Relaxed structures: Cmcm Ta3N5(001) on I41/amd TiO2(101)

1 cell of Ta3N5(001) on 1 of TiO2(101), with [100] along [010]; the film is strained by +0.0% and −2.3% in the plane and +1.1% along its normal. The learned potential PET-MAD placed the film on the substrate, for up to three pairs of terminations. DFT then relaxed up to 6 Å on each side of the interface, with the rest of the substrate held and the rest of the film rigid, and the same atoms of each slab alone.

The strained slab of Cmcm Ta3N5(001) alone (25 N and 15 Ta atoms), relaxed in r2SCAN+rVV10:
40
Lattice="3.7853 0 0 -1.8927 5.1208 0 0 0 38.4" pbc="T T F"
N -0.015 1.898 6.782
Ta 1.878 1.343 7.085
N -0.015 4.667 7.516
Ta -0.015 3.188 8.695
N 1.878 2.367 8.757
N -0.015 4.526 10.213
N -0.015 1.868 10.603
Ta 1.878 1.257 10.829
Ta -0.014 3.624 12.028
N 1.878 2.998 12.183
N 1.878 0.349 12.647
Ta 1.878 1.869 14.008
N -0.014 2.592 14.009
N 1.877 0.349 15.37
N 1.878 2.997 15.835
Ta -0.015 3.624 15.989
Ta 1.878 1.23 17.219
N -0.014 1.857 17.374
N -0.015 4.505 17.838
N 1.878 2.263 19.199
Ta -0.014 2.986 19.2
N -0.015 4.505 20.561
N -0.015 1.857 21.026
Ta 1.878 1.231 21.18
Ta -0.014 3.624 22.41
N 1.878 2.998 22.565
N 1.878 0.349 23.029
Ta 1.878 1.869 24.39
N -0.014 2.592 24.391
N 1.877 0.349 25.751
N 1.878 2.997 26.216
Ta -0.015 3.624 26.371
Ta 1.879 1.251 27.575
N -0.015 1.876 27.789
N -0.014 4.526 28.189
N 1.878 2.364 29.614
Ta -0.014 3.152 29.716
N -0.015 4.686 30.84
Ta 1.879 1.338 31.297
N -0.013 1.93 31.601
